Relaxed surfaces of FeCo2Ni3Pt3 (C2)

Miller indices refer to the conventional cell with roughly a = 4.5 Å, b = 7.8 Å, c = 6.4 Å, beta = 89.7°. A slab's termination, or an adsorbate's site, needn't be the most stable one. Unless it was free, the lattice is the bulk crystal's, which may come from another functional.

A (001) slab (4 Co, 2 Fe, 6 Ni and 6 Pt atoms, net moment 21.1 μB), relaxed in r2SCAN:
18
Lattice="4.5089 0 0 -2.2411 3.9125 0 0 0 24.8833" pbc="T T F"
Pt 3.041 1.763 7.106
Co 0.741 0.411 7.191
Ni 0.746 3.064 7.181
Fe 3.744 0.429 9.234
Ni -0.799 3.051 9.222
Pt 1.433 1.77 9.251
Pt 2.227 0.322 11.373
Ni -0.014 1.675 11.371
Co 2.24 3.013 11.391
Co 0.715 0.382 13.493
Pt 3.043 1.73 13.51
Ni 0.755 3.003 13.512
Fe 3.704 0.361 15.65
Pt 1.392 1.7 15.633
Ni -0.829 2.999 15.661
Ni -0.072 1.652 17.703
Co 2.228 2.975 17.693
Pt 2.198 0.308 17.778

A (131) slab (10 Co, 5 Fe, 15 Ni and 15 Pt atoms, net moment 52.2 μB), relaxed in r2SCAN with the first 9 atoms held:
45
Lattice="7.825 0 0 3.8902 6.7769 0 0 0 22.8502" pbc="T T F"
Co 4.384 0.468 11.422
Ni 7.011 0.475 11.45
Ni 3.097 2.714 11.391
Pt 5.721 2.705 11.366
Fe 8.295 2.725 11.423
Pt 4.299 4.984 11.421
Co 6.986 4.984 11.428
Ni 9.56 4.985 11.425
Pt 1.821 0.487 11.484
Pt 5.718 1.192 7.099
Ni 3.123 1.201 7.164
Fe 8.286 1.236 7.202
Pt 4.307 3.482 7.158
Ni 9.587 3.527 7.247
Ni 10.883 5.693 7.246
Pt 5.693 5.779 7.213
Co 8.293 5.754 7.224
Co 6.965 3.481 7.275
Pt 1.825 1.935 9.222
Ni 7.015 1.95 9.255
Fe 4.396 1.982 9.265
Co 3.088 4.231 9.29
Ni 5.644 4.234 9.301
Pt 8.22 4.226 9.313
Co 4.358 6.489 9.277
Ni 6.987 6.498 9.313
Pt 9.621 6.514 9.369
Pt 9.651 3.452 13.49
Pt 8.222 5.721 13.538
Ni 3.116 1.228 13.559
Pt 5.741 1.238 13.605
Co 8.332 1.216 13.594
Fe 4.403 3.485 13.571
Ni 7.018 3.453 13.566
Ni 5.655 5.727 13.56
Co 10.922 5.71 13.566
Co 4.413 1.946 15.637
Fe 8.323 4.22 15.632
Ni 3.108 4.265 15.629
Ni 9.62 6.417 15.617
Co 6.989 6.525 15.565
Pt 1.84 1.984 15.731
Ni 7.048 1.972 15.651
Pt 5.722 4.192 15.676
Pt 4.319 6.478 15.675

A (20-1) slab (10 Co, 5 Fe, 15 Ni and 15 Pt atoms, net moment 52.2 μB), relaxed in r2SCAN:
45
Lattice="7.8019 0 0 3.9009 6.7965 0 0 0 22.8574" pbc="T T F"
Pt 7.475 0.765 7.142
Pt 6.061 3.041 7.129
Ni 2.217 0.739 7.201
Fe 4.77 0.783 7.217
Ni 8.657 3.043 7.201
Ni 4.797 5.315 7.239
Pt 9.963 5.253 7.216
Co 3.488 3.06 7.296
Co 7.372 5.254 7.261
Pt 3.553 0.007 9.298
Ni 6.134 0.022 9.263
Pt 2.128 2.284 9.262
Ni 4.757 2.274 9.273
Co 7.368 2.252 9.263
Co 3.48 4.548 9.287
Ni 8.676 4.53 9.32
Fe 4.765 6.793 9.286
Pt 6.034 4.513 9.388
Co 3.48 1.502 11.435
Pt 6.039 1.529 11.354
Ni 8.644 1.51 11.403
Co 7.381 3.767 11.423
Pt 3.532 6.033 11.429
Ni 6.109 6.033 11.429
Fe 8.685 6.033 11.429
Pt 9.94 3.74 11.504
Ni 4.743 3.759 11.454
Ni 4.775 0.739 13.538
Pt 2.133 0.756 13.47
Co 7.381 0.721 13.571
Co 3.467 3.017 13.594
Pt 6.029 2.985 13.596
Ni 8.658 2.995 13.584
Ni 10.035 5.247 13.594
Fe 4.765 5.272 13.571
Pt 7.454 5.262 13.56
Co 3.471 0.015 15.596
Pt 6.062 0.016 15.641
Co 7.389 2.209 15.561
Fe 8.671 4.486 15.64
Ni 4.797 6.75 15.618
Pt 2.16 2.228 15.728
Ni 4.756 2.226 15.656
Pt 3.574 4.504 15.715
Ni 6.118 4.53 15.656

A (111) slab (8 Co, 4 Fe, 12 Ni and 12 Pt atoms, net moment 42.5 μB), relaxed in r2SCAN with the first 12 atoms held:
36
Lattice="4.5089 0 0 2.2505 7.4831 0 0 0 26.5008" pbc="T T F"
Pt 5.974 4.952 11.547
Pt 0.031 0.022 11.646
Ni 0.813 2.468 11.564
Co 2.284 0.66 12.692
Pt 3.098 3.136 12.666
Co 3.789 5.65 12.702
Ni 4.544 1.353 13.837
Fe 5.297 3.831 13.811
Ni 6.019 6.318 13.799
Ni 3.081 4.498 14.909
Pt 3.733 6.982 14.892
Pt 2.299 2.052 14.991
Ni 1.596 2.221 7.296
Fe 2.926 7.17 7.313
Ni 2.289 4.711 7.389
Pt 3.808 2.906 8.095
Ni 3.063 0.427 8.188
Pt 4.564 5.498 8.199
Pt 0.825 1.094 9.359
Co 1.552 3.612 9.387
Co 2.259 6.129 9.373
Fe 3.042 1.824 10.426
Ni 3.763 4.283 10.406
Ni 4.538 6.785 10.471
Pt 5.365 5.158 16.017
Co 3.819 0.19 16.06
Co 4.55 2.679 16.087
Ni 1.563 0.839 17.132
Fe 3.073 5.877 17.125
Ni 2.329 3.389 17.168
Pt 3.766 1.511 18.298
Ni 5.373 6.516 18.281
Pt 4.536 4.079 18.406
Co 1.559 2.228 19.187
Co 2.272 4.755 19.181
Pt 3.15 7.154 19.288
